Relaxed structures from a DFT study of these cases:
- an O vacancy with added H and F near the interface of amorphous Al2O3 on amorphous InGaZnO4
- an O vacancy near the interface of amorphous Al2O3 on amorphous InGaZnO4

They can include metastable forms and reference structures, such as a clean host or a free molecule. Learned potentials proposed many of the starting structures, and made any amorphous part.

A periodic cell (Al52FGa20HIn20O157Zn20), relaxed in r2SCAN:
271
Lattice="11 0 0 0 11 0 0 0 25.6374" pbc="T T T"
O 7.579 9.484 0.245
O 0.279 9.91 0.249
Ga 8.317 3.757 0.32
In 2.584 3.954 0.509
Zn 6.932 0.254 0.658
Zn 3.555 0.536 0.666
O 5.727 7.204 0.758
Ga 5.704 5.308 1.094
O 8.974 5.328 1.133
In 3.578 7.508 1.111
In 9.413 9.081 1.066
O 5.84 3.23 1.187
In 10.948 6.133 1.174
O 1.38 7.713 1.174
O 3.847 5.381 1.357
O 3.09 2.195 1.65
O 9.109 2.66 1.609
Zn 0.014 2.888 1.639
O 3.347 9.825 1.62
O 0.431 0.963 1.746
Zn 1.47 9.643 1.843
O 0.942 4.476 2.2
O 5.844 0.288 2.363
O 8.815 10.601 2.473
Ga 5.808 2.12 2.579
O 9.658 7.55 2.567
O 6.397 5.543 2.894
Zn 8.456 5.827 2.984
Ga 10.384 0.305 3.089
O 4.272 7.699 3.131
Ga 2.858 2.023 3.443
Zn 8.87 2.886 3.499
O 0.42 9.735 3.515
In 4.282 9.878 3.504
O 7.171 2.111 3.83
O 1.065 6.711 3.775
O 4.607 2.687 3.905
Zn 4.977 4.694 3.969
Ga 1.346 4.866 3.995
Ga 10.76 7.992 3.992
In 7.383 10.921 4.106
O 2.949 0.376 4.205
O 9.384 4.546 4.272
Zn 2.878 7.123 4.344
In 6.028 7.315 4.295
O 1.645 2.999 4.369
O 10.116 1.473 4.488
O 6.041 9.381 4.464
O 3.211 5.181 4.613
O 7.932 6.87 4.988
Zn 1.618 10.219 5.04
O 2.956 8.849 5.184
Ga 5.747 2.436 5.5
O 6.176 4.252 5.548
O 8.766 10.05 5.455
Zn 0.156 2.925 5.667
O 10.674 8.128 5.808
O 6.619 0.906 5.937
O 0.862 4.879 5.939
In 8.302 4.969 5.968
O 5.042 6.834 6.134
In 2.808 4.055 6.427
In 9.762 0.54 6.458
In 8.666 8.216 6.549
O 4.185 2.377 6.62
O 0.787 10.747 6.707
Zn 0.289 6.508 6.758
O 9.755 2.63 7.042
In 3.881 8.308 6.982
Zn 2.805 0.912 7.109
O 1.541 2.495 7.195
Zn 5.681 5.386 7.324
O 4.208 10.406 7.34
O 9.402 6.292 7.389
O 1.734 7.634 7.637
In 6.4 10.799 7.637
O 7.04 8.77 7.724
O 7.449 4.412 7.801
Ga 0.784 9.26 7.829
O 8.462 0.409 8.129
O 4.021 4.539 8.12
In 8.114 2.545 8.527
Ga 4.436 2.691 8.577
O 6.102 1.887 8.662
O 10.121 9.043 8.669
In 0.239 3.023 8.778
Zn 8.56 5.499 9.028
O 3.375 1.167 9.12
O 4.21 8.326 9.084
O 5.935 6.108 9.232
O 1.973 9.786 9.197
Ga 3.95 10.23 9.283
O 10.951 1.127 9.596
Zn 2.188 7.646 9.614
In 6.33 8.133 9.591
O 9.458 3.809 9.679
O 5.873 10.351 9.759
O 1.65 3.932 9.998
In 9.378 10.891 9.977
Zn 1.678 0.494 10.053
Ga 4.578 5.264 10.106
O 8.278 7.05 10.23
Ga 9.951 7.891 10.167
O 4.498 3.418 10.405
O 0.41 6.838 10.36
Zn 6.155 1.247 10.531
O 8.096 1.485 10.571
O 3.193 6.42 10.751
Ga 2.832 3.034 11.175
F 3.649 10.07 11.243
H 1.556 8.996 11.271
O 9.648 9.338 11.336
In 1.033 5.247 11.603
O 2.166 1.416 11.651
In 9.193 2.781 11.754
O 5.444 5.808 11.983
Zn 7.528 6.222 11.954
Ga 4.306 7.275 11.999
O 5.759 8.466 12.018
O 5.29 1.247 12.223
O 0.007 3.491 12.332
Zn 5.26 10.354 12.346
O 8.198 4.523 12.419
O 2.749 4.248 12.553
O 10.109 0.928 12.747
Ga 1.816 9.038 12.774
Ga 0.91 1.257 12.947
O 8.213 7.722 13.207
Ga 9.628 8.966 13.161
Zn 4.388 4.68 13.342
O 3.235 7.873 13.348
O 0.305 8.209 13.507
O 0.387 5.58 13.616
Ga 6.006 2.007 13.69
O 7.849 2.158 13.732
O 1.635 10.634 13.714
Ga 6.647 8.402 13.82
O 5.931 3.806 14.022
Al 0.09 3.914 14.136
Al 7.802 4.057 14.073
O 6.361 10.202 14.055
O 0.935 2.337 14.394
Al 0.48 6.915 14.694
O 9.491 9.925 14.7
In 9.381 1.06 14.805
O 9.441 3.725 14.89
O 7.472 5.585 15.031
O 4.108 5.704 15.136
Al 3.594 7.519 15.174
O 5.661 7.597 15.19
O 5.381 1.443 15.379
Al 1.879 10.438 15.45
O 1.978 6.755 15.545
O 3.23 9.297 15.478
Al 6.303 10.951 15.66
O 3.105 3.37 15.804
Al 5.798 5.699 15.761
O 10.172 7.219 15.804
O 0.73 4.242 15.976
Al 2.471 5.041 16.017
Al 1.449 2.466 16.118
O 7.902 0.355 16.248
Al 8.555 6.518 16.153
Al 9.824 8.987 16.233
O 2.26 0.894 16.316
O 8.107 8.287 16.331
O 0.531 9.678 16.344
Al 4.623 2.743 16.419
O 10.537 1.859 16.549
Al 9.764 3.535 16.713
O 5.708 4.143 16.756
O 5.609 9.784 16.754
Al 6.464 8.218 16.999
Al 3.962 9.356 17.092
O 8.919 5.121 17.21
O 4.023 7.605 17.23
O 8.032 2.832 17.276
O 6.693 6.387 17.329
Al 7.24 4.364 17.639
Al 7.908 1.178 17.807
O 2.523 5.264 17.789
O 4.304 1.947 17.94
O 1.574 2.58 18.044
O 2.827 10.188 18.007
Al 1.068 9.622 18.068
Al 2.671 1.033 18.206
Al 2.813 6.915 18.359
O 10.158 9.113 18.426
O 10.335 3.512 18.5
O 1.383 7.945 18.478
O 6.472 0.571 18.614
Al 1.205 4.317 18.644
Al 10.883 1.783 18.651
O 6.766 8.501 18.73
O 0.85 0.215 18.839
O 9.299 0.813 18.813
O 0.14 5.735 18.882
Al 9.467 5.056 19.198
Al 7.219 6.806 19.188
Al 10.731 7.437 19.212
O 7.461 4.789 19.341
O 8.97 6.854 19.272
Al 5.12 1.561 19.509
Al 9.432 10.254 19.648
Al 6.334 10.036 19.68
O 4.664 9.338 19.878
O 3.359 0.964 19.959
O 3.456 6.75 19.977
O 1.917 4.233 20.337
O 0.453 1.922 20.449
O 5.945 6.418 20.363
O 5.986 2.868 20.463
O 7.93 10.044 20.495
Al 0.946 0.193 20.729
Al 6.146 4.67 20.824
O 5.655 0.423 20.889
O 9.751 4.741 20.933
O 0.119 7.509 20.95
Al 4.879 7.817 20.856
O 2.06 9.765 20.867
Al 3.755 10.479 20.927
Al 2.942 5.498 21.086
O 10.411 10.357 21.073
Al 1.305 3.005 21.481
O 4.373 4.618 21.69
Al 6.605 1.7 21.834
Al 0.022 5.82 21.789
Al 1.672 8.171 21.788
O 6.21 8.592 21.846
O 3.556 8.158 22.091
O 1.768 6.257 22.161
Al 7.57 9.587 22.174
O 8.274 2.364 22.261
O 7.193 4.885 22.329
Al 8.884 4.215 22.406
O 0.986 0.461 22.538
O 2.686 2.466 22.528
O 0.392 3.956 22.626
O 3.888 10.927 22.747
Al 4.138 3.388 22.943
Al 10.595 10.227 22.878
O 7.011 0.114 23.047
O 9.069 9.085 23.019
O 5.622 2.441 23.142
O 9.773 5.965 23.082
Al 2.475 0.838 23.295
O 0.76 8.846 23.287
Al 6.59 5.777 23.75
Al 4.153 7.907 23.697
O 5.021 6.428 23.77
Al 9.269 7.472 23.792
Al 5.36 10.805 23.751
Al 8.691 1.709 23.877
O 9.999 0.533 24.198
O 9.317 3.552 24.228
Al 0.11 3.92 24.331
O 7.595 7.16 24.279
O 5.3 9.146 24.392
O 4.061 3.484 24.709
O 2.815 8.032 24.816
O 2.153 0.517 24.959
Al 5.72 2.658 25.032
Al 1.042 8.387 25.029
O 6.712 4.608 25.128
O 5.199 0.826 25.227
O 7.507 1.961 25.199
O 0.995 5.139 25.224
O 0.601 2.569 25.35
O 10.274 7.654 25.252
Al 6.544 8.22 25.253
Al 0.448 0.738 25.499

A periodic cell (Al52FGa20HIn20O157Zn20), relaxed in r2SCAN:
271
Lattice="11 0 0 0 11 0 0 0 25.6374" pbc="T T T"
O 7.581 9.479 0.219
O 0.289 9.916 0.239
Ga 8.308 3.757 0.312
In 2.579 3.949 0.492
Zn 6.961 0.253 0.681
Zn 3.567 0.537 0.689
O 5.717 7.186 0.664
In 9.418 9.086 1.048
Ga 5.7 5.298 1.075
O 8.976 5.33 1.102
In 3.588 7.512 1.076
O 1.399 7.718 1.137
O 5.853 3.229 1.169
In 10.956 6.144 1.182
O 3.846 5.385 1.316
O 3.093 2.204 1.64
O 9.096 2.662 1.6
Zn 10.998 2.893 1.639
O 3.351 9.807 1.597
O 0.419 0.971 1.74
Zn 1.474 9.641 1.839
O 0.94 4.469 2.18
O 5.825 0.284 2.344
O 8.793 10.609 2.441
O 9.639 7.547 2.539
Ga 5.797 2.116 2.564
O 6.397 5.55 2.865
Zn 8.448 5.815 2.961
Ga 10.365 0.305 3.075
O 4.301 7.689 3.087
Ga 2.844 2.027 3.434
Zn 8.856 2.882 3.499
O 0.39 9.725 3.482
In 4.276 9.871 3.493
O 1.037 6.706 3.701
O 7.164 2.094 3.806
O 4.596 2.686 3.881
Zn 4.982 4.696 3.966
Ga 1.33 4.864 3.977
Ga 10.729 7.98 3.977
In 7.379 10.918 4.109
O 2.916 0.363 4.156
Zn 2.864 7.108 4.247
O 9.367 4.55 4.255
In 6.037 7.315 4.291
O 1.621 2.997 4.354
O 6.034 9.38 4.449
O 10.095 1.467 4.473
O 3.199 5.18 4.567
O 7.931 6.882 5.001
Zn 1.596 10.194 5.006
O 2.934 8.822 5.106
Ga 5.719 2.425 5.487
O 6.174 4.233 5.521
O 8.758 10.051 5.463
Zn 0.119 2.949 5.653
O 10.656 8.122 5.78
O 6.593 0.894 5.914
O 0.85 4.906 5.903
In 8.289 4.971 5.965
O 5.039 6.816 6.109
In 2.791 4.06 6.399
In 9.753 0.549 6.465
O 4.139 2.342 6.567
In 8.663 8.23 6.593
O 0.8 10.757 6.677
Zn 0.279 6.524 6.753
In 3.834 8.266 6.919
Zn 2.722 0.935 7.039
O 9.702 2.642 7.005
O 1.487 2.529 7.163
O 4.15 10.391 7.216
Zn 5.656 5.388 7.339
O 9.395 6.287 7.387
O 1.729 7.666 7.61
In 6.364 10.802 7.623
O 7.415 4.417 7.79
O 7.02 8.79 7.776
Ga 0.789 9.284 7.829
O 8.431 0.4 8.123
O 4.017 4.501 8.052
In 8.079 2.541 8.513
Ga 4.417 2.683 8.531
O 6.078 1.85 8.617
O 10.102 9.029 8.586
In 0.222 3.057 8.777
Zn 8.51 5.511 9.023
O 4.145 8.33 9.026
O 3.323 1.169 9.063
Ga 3.859 10.246 9.095
O 5.923 6.116 9.235
O 1.946 9.849 9.206
O 10.911 1.129 9.505
O 9.424 3.811 9.64
Zn 2.22 7.616 9.62
In 6.245 8.156 9.634
O 5.668 10.373 9.746
Zn 1.62 0.549 10.049
O 1.695 3.843 9.994
In 9.352 10.909 9.975
Ga 9.973 7.875 10.095
Ga 4.686 5.212 10.234
O 8.284 7.075 10.204
O 0.445 6.847 10.311
O 4.547 3.355 10.365
Zn 6.11 1.213 10.53
O 8.062 1.49 10.562
O 3.198 6.279 10.699
Ga 2.888 2.964 11.183
O 9.771 9.342 11.265
F 2.635 8.719 11.413
In 1.193 5.28 11.558
O 2.165 1.355 11.676
In 9.187 2.822 11.72
Zn 7.537 6.245 11.931
O 5.451 5.855 11.971
Ga 4.191 7.305 11.958
O 5.651 8.533 11.985
O 5.315 1.244 12.24
O 10.954 3.658 12.249
O 8.129 4.517 12.386
O 2.846 4.191 12.526
Zn 4.992 10.387 12.635
O 10.107 1.052 12.729
H 3.437 10.329 12.785
Ga 0.926 1.254 13.027
O 8.231 7.765 13.125
Ga 9.793 8.913 13.065
Ga 2.309 9.169 13.339
Zn 4.372 4.788 13.427
O 0.541 8.272 13.41
O 3.313 7.483 13.512
O 0.64 5.598 13.612
Ga 5.993 2.035 13.707
Ga 6.632 8.405 13.749
O 7.837 2.192 13.791
O 5.911 3.834 14.041
Al 0.082 3.993 14.037
O 1.38 10.731 13.959
Al 7.788 4.075 14.061
O 6.333 10.18 14.109
O 1.009 2.511 14.322
Al 0.656 6.975 14.619
O 9.453 9.905 14.55
In 9.339 1.032 14.776
O 9.465 3.864 14.838
O 7.469 5.596 15.031
O 5.73 7.611 15.235
O 3.028 9.222 15.198
O 4.128 5.696 15.304
Al 3.635 7.521 15.345
O 5.359 1.442 15.388
O 10.198 7.225 15.565
O 1.976 6.758 15.725
Al 1.866 10.438 15.673
Al 6.226 10.924 15.709
O 3.09 3.389 15.831
Al 5.826 5.687 15.82
Al 9.81 8.963 16.009
Al 1.413 2.513 16.078
O 0.687 4.259 16.092
Al 2.461 5.04 16.076
Al 8.652 6.479 16.053
O 7.871 0.286 16.248
O 2.238 0.985 16.327
O 10.532 1.875 16.438
Al 4.609 2.747 16.422
O 8.195 8.232 16.374
O 0.398 9.684 16.427
Al 9.833 3.577 16.655
O 5.744 4.102 16.781
O 5.53 9.746 16.809
Al 6.516 8.213 16.944
O 8.077 2.807 17.226
O 8.933 5.142 17.201
O 3.962 7.657 17.3
O 6.649 6.385 17.371
Al 7.284 4.319 17.625
Al 7.919 1.156 17.787
Al 4.172 9.312 17.846
O 2.707 10.164 17.759
O 4.296 1.921 17.936
O 2.535 5.21 17.852
O 1.538 2.578 18.074
Al 0.961 9.583 18.132
Al 2.628 1.046 18.165
Al 2.735 6.872 18.342
O 10.319 3.51 18.497
O 6.494 0.538 18.647
Al 1.165 4.309 18.636
O 1.37 7.936 18.566
Al 10.892 1.801 18.686
O 6.758 8.498 18.723
O 10.2 9.095 18.659
O 9.328 0.833 18.789
O 0.858 0.218 18.867
O 0.124 5.743 18.906
Al 9.464 5.038 19.223
Al 7.211 6.784 19.152
O 7.472 4.729 19.337
O 8.946 6.82 19.348
Al 10.695 7.434 19.303
Al 5.12 1.51 19.48
O 4.558 9.345 19.635
Al 9.481 10.322 19.697
Al 6.386 9.969 19.793
O 3.336 0.896 19.911
O 3.465 6.744 19.952
O 1.892 4.25 20.347
O 5.954 6.386 20.351
O 0.449 1.933 20.481
O 5.993 2.798 20.461
O 7.986 10.188 20.531
Al 4.853 7.766 20.742
Al 0.974 0.212 20.75
Al 6.161 4.621 20.787
O 5.571 0.348 20.883
O 2.059 9.76 20.863
O 9.783 4.697 20.955
O 0.111 7.469 21.029
Al 3.756 10.468 20.955
Al 2.962 5.48 21.065
O 10.434 10.406 21.131
Al 1.321 3.014 21.489
O 6.208 8.77 21.471
O 4.389 4.576 21.639
Al 6.603 1.652 21.823
Al 0.07 5.776 21.83
Al 1.667 8.174 21.786
O 3.622 8.252 22.011
O 1.844 6.284 22.17
Al 7.593 9.612 22.151
O 8.27 2.338 22.257
O 7.194 4.855 22.303
Al 8.873 4.189 22.395
O 2.709 2.46 22.509
O 1.014 0.474 22.565
O 0.468 3.994 22.651
O 3.877 10.931 22.769
Al 4.157 3.376 22.921
Al 10.614 10.247 22.902
O 6.99 0.101 23.019
O 9.063 9.078 23.01
O 5.621 2.4 23.132
O 9.794 5.934 23.105
Al 2.488 0.862 23.324
O 0.772 8.858 23.288
O 5.032 6.436 23.613
Al 4.153 7.908 23.636
Al 6.587 5.759 23.71
Al 9.288 7.459 23.771
Al 5.356 10.826 23.753
Al 8.712 1.724 23.878
O 10.004 0.536 24.208
O 9.324 3.54 24.207
O 7.588 7.162 24.198
Al 0.107 3.949 24.339
O 5.366 9.12 24.259
O 4.071 3.483 24.688
O 2.838 8.046 24.77
O 2.165 0.541 24.984
Al 5.722 2.646 25.022
Al 1.054 8.391 25.02
O 6.707 4.608 25.097
O 5.206 0.813 25.236
O 7.51 1.954 25.186
O 1 5.163 25.224
O 10.274 7.662 25.239
Al 6.567 8.219 25.205
O 0.601 2.587 25.346
Al 0.457 0.752 25.508

A periodic cell (Al52FGa20HIn20O157Zn20), relaxed in r2SCAN:
271
Lattice="11 0 0 0 11 0 0 0 25.6374" pbc="T T T"
O 7.577 9.476 0.224
O 0.289 9.912 0.23
Ga 8.307 3.762 0.305
In 2.576 3.954 0.482
Zn 6.957 0.256 0.667
Zn 3.563 0.541 0.686
O 5.71 7.184 0.664
Ga 5.697 5.298 1.078
O 8.963 5.339 1.102
In 3.581 7.508 1.083
O 1.391 7.713 1.142
In 9.417 9.081 1.051
O 5.843 3.235 1.165
In 10.948 6.141 1.184
O 3.841 5.383 1.319
O 3.098 2.214 1.634
O 9.105 2.67 1.588
Zn 0.008 2.896 1.63
O 3.355 9.802 1.585
O 0.425 0.971 1.728
Zn 1.476 9.642 1.829
O 0.939 4.477 2.187
O 5.829 0.289 2.338
O 8.8 10.611 2.434
Ga 5.798 2.122 2.561
O 9.651 7.55 2.557
O 6.394 5.555 2.869
Zn 8.448 5.823 2.964
Ga 10.374 0.306 3.062
O 4.295 7.687 3.097
Ga 2.852 2.038 3.428
Zn 8.866 2.887 3.487
O 0.402 9.731 3.483
In 4.286 9.87 3.477
O 1.049 6.711 3.736
O 7.171 2.102 3.792
O 4.604 2.689 3.888
Zn 4.984 4.699 3.972
Ga 1.341 4.862 3.985
Ga 10.748 7.993 3.993
O 2.934 0.365 4.118
In 7.384 10.926 4.094
O 9.366 4.553 4.252
Zn 2.874 7.115 4.287
In 6.037 7.321 4.296
O 1.623 2.991 4.352
O 6.043 9.386 4.441
O 10.097 1.47 4.456
O 3.206 5.179 4.59
O 7.933 6.881 5.002
Zn 1.627 10.229 4.992
O 2.949 8.84 5.127
O 8.755 10.03 5.443
Ga 5.723 2.429 5.495
O 6.177 4.24 5.53
Zn 0.141 2.939 5.675
O 10.681 8.137 5.809
O 6.637 0.918 5.916
O 0.859 4.884 5.906
In 8.29 4.969 5.959
O 5.046 6.833 6.122
In 9.754 0.535 6.425
In 2.802 4.064 6.428
O 4.154 2.351 6.59
In 8.67 8.217 6.589
O 0.795 10.759 6.654
Zn 0.292 6.497 6.752
In 3.848 8.286 6.944
O 9.74 2.601 7.022
Zn 2.713 0.93 7.119
O 1.508 2.517 7.181
O 4.211 10.414 7.206
Zn 5.678 5.399 7.34
O 9.412 6.277 7.373
O 1.75 7.622 7.591
In 6.403 10.797 7.61
Ga 0.781 9.239 7.743
O 7.436 4.417 7.794
O 7.047 8.782 7.783
O 8.462 0.389 8.105
O 4.039 4.513 8.083
In 8.098 2.529 8.495
Ga 4.447 2.668 8.545
O 6.107 1.843 8.627
O 10.131 9.017 8.601
In 0.271 2.944 8.84
Zn 8.574 5.478 9.017
O 3.347 1.168 9.111
O 4.174 8.376 9.063
O 2.017 9.808 9.064
Ga 3.92 10.299 9.082
O 5.911 6.137 9.23
O 10.996 1.043 9.635
O 9.451 3.758 9.63
Zn 2.218 7.716 9.617
In 6.274 8.159 9.647
O 5.734 10.373 9.747
In 9.361 10.876 9.944
O 1.722 3.89 9.962
Ga 9.983 7.876 10.118
Ga 4.634 5.226 10.166
O 8.317 7.021 10.204
Zn 1.593 0.218 10.313
O 0.482 6.888 10.333
O 4.551 3.367 10.363
Zn 6.134 1.194 10.548
O 8.08 1.455 10.561
O 3.218 6.413 10.718
Ga 2.875 2.947 11.125
O 9.638 9.319 11.279
F 1.548 9.42 11.489
In 1.232 5.323 11.551
O 2.177 1.375 11.713
In 9.184 2.794 11.703
Zn 7.558 6.216 11.928
O 5.475 5.757 11.963
Ga 4.327 7.214 12.032
O 5.728 8.47 11.985
O 10.955 3.687 12.157
O 5.317 1.225 12.257
O 8.156 4.493 12.403
H 3.475 9.992 12.375
O 2.845 4.206 12.463
Zn 4.96 10.376 12.642
O 10.14 1.112 12.794
Ga 0.96 1.312 13.084
Ga 9.757 8.902 13.075
O 8.243 7.716 13.162
Ga 2.161 9.202 13.29
Zn 4.36 4.692 13.42
O 3.208 7.53 13.389
O 0.454 8.264 13.536
O 0.631 5.588 13.644
Ga 6.007 2.015 13.719
O 7.845 2.19 13.825
Ga 6.668 8.412 13.768
Al 0.008 3.993 13.906
O 1.425 10.797 14.001
O 5.914 3.813 14.053
Al 7.793 4.069 14.078
O 6.299 10.182 14.101
O 1.018 2.628 14.343
O 9.419 9.901 14.559
Al 0.598 6.943 14.688
In 9.339 1.017 14.803
O 9.491 3.897 14.846
O 7.455 5.591 15.033
O 3.041 9.238 15.122
O 4.118 5.715 15.239
O 5.699 7.619 15.205
Al 3.614 7.542 15.279
O 5.345 1.438 15.394
O 1.98 6.765 15.717
O 10.173 7.197 15.673
Al 1.905 10.444 15.703
Al 6.215 10.925 15.711
O 3.086 3.41 15.834
Al 5.808 5.69 15.803
Al 9.797 8.962 16.025
Al 1.395 2.537 16.108
Al 2.482 5.06 16.096
Al 8.595 6.483 16.105
O 7.858 0.27 16.256
O 2.244 1.016 16.327
O 8.15 8.256 16.347
O 10.529 1.882 16.414
Al 4.596 2.746 16.426
O 0.707 4.273 16.364
O 0.399 9.69 16.411
Al 9.838 3.579 16.673
O 5.718 4.117 16.778
O 5.509 9.756 16.804
Al 6.482 8.222 16.941
O 8.051 2.784 17.212
O 8.898 5.117 17.213
O 6.65 6.401 17.345
O 3.965 7.672 17.28
Al 7.263 4.289 17.626
O 2.691 10.162 17.706
Al 7.91 1.141 17.793
Al 4.162 9.32 17.848
O 4.291 1.926 17.942
O 2.6 5.232 17.865
O 1.527 2.55 18.113
Al 0.941 9.58 18.117
Al 2.62 1.052 18.17
Al 2.749 6.894 18.342
O 10.273 3.481 18.521
Al 1.133 4.33 18.498
O 1.367 7.94 18.555
O 10.179 9.085 18.627
O 6.484 0.529 18.651
Al 10.888 1.8 18.737
O 6.737 8.497 18.719
O 9.325 0.819 18.788
O 0.092 5.745 18.847
O 0.851 0.2 18.88
Al 7.192 6.781 19.146
Al 9.448 5.03 19.214
O 7.438 4.726 19.331
O 8.925 6.816 19.336
Al 10.682 7.423 19.278
Al 5.112 1.502 19.484
O 4.543 9.347 19.633
Al 9.475 10.305 19.692
Al 6.376 9.965 19.796
O 3.334 0.877 19.904
O 3.455 6.768 19.959
O 1.845 4.273 20.299
O 5.94 6.387 20.349
O 0.432 1.907 20.512
O 5.983 2.792 20.461
O 7.981 10.178 20.528
Al 0.965 0.189 20.763
Al 6.142 4.619 20.78
Al 4.842 7.765 20.751
O 5.566 0.343 20.888
O 9.767 4.703 20.948
O 2.054 9.746 20.862
Al 2.936 5.473 21.029
O 0.108 7.455 21.003
Al 3.748 10.456 20.963
O 10.426 10.377 21.128
Al 1.313 3.038 21.453
O 6.198 8.771 21.469
O 4.366 4.571 21.616
Al 6.594 1.652 21.823
Al 0.066 5.771 21.817
Al 1.661 8.159 21.778
O 3.619 8.265 22.018
O 1.841 6.281 22.16
Al 7.585 9.611 22.151
O 8.261 2.338 22.254
O 7.18 4.854 22.297
Al 8.861 4.192 22.387
O 2.691 2.46 22.486
O 1.008 0.434 22.578
O 0.465 4 22.638
O 3.869 10.938 22.771
Al 4.141 3.376 22.905
Al 10.604 10.228 22.905
O 6.983 0.1 23.021
O 9.051 9.073 23.014
O 5.609 2.405 23.126
O 9.791 5.934 23.098
Al 2.477 0.867 23.318
O 0.753 8.827 23.284
O 5.023 6.433 23.607
Al 4.145 7.905 23.64
Al 6.578 5.758 23.706
Al 9.282 7.454 23.772
Al 5.347 10.825 23.753
Al 8.707 1.725 23.874
O 9.995 0.532 24.206
O 9.32 3.543 24.199
O 7.58 7.159 24.198
Al 0.104 3.952 24.326
O 5.359 9.119 24.261
O 4.059 3.486 24.674
O 2.83 8.038 24.774
O 2.164 0.551 24.982
Al 5.715 2.653 25.014
Al 1.047 8.379 25.019
O 6.701 4.607 25.092
O 5.203 0.817 25.233
O 7.505 1.96 25.181
O 0.992 5.163 25.223
O 10.264 7.656 25.245
Al 6.562 8.217 25.206
O 0.596 2.589 25.333
Al 0.452 0.751 25.497
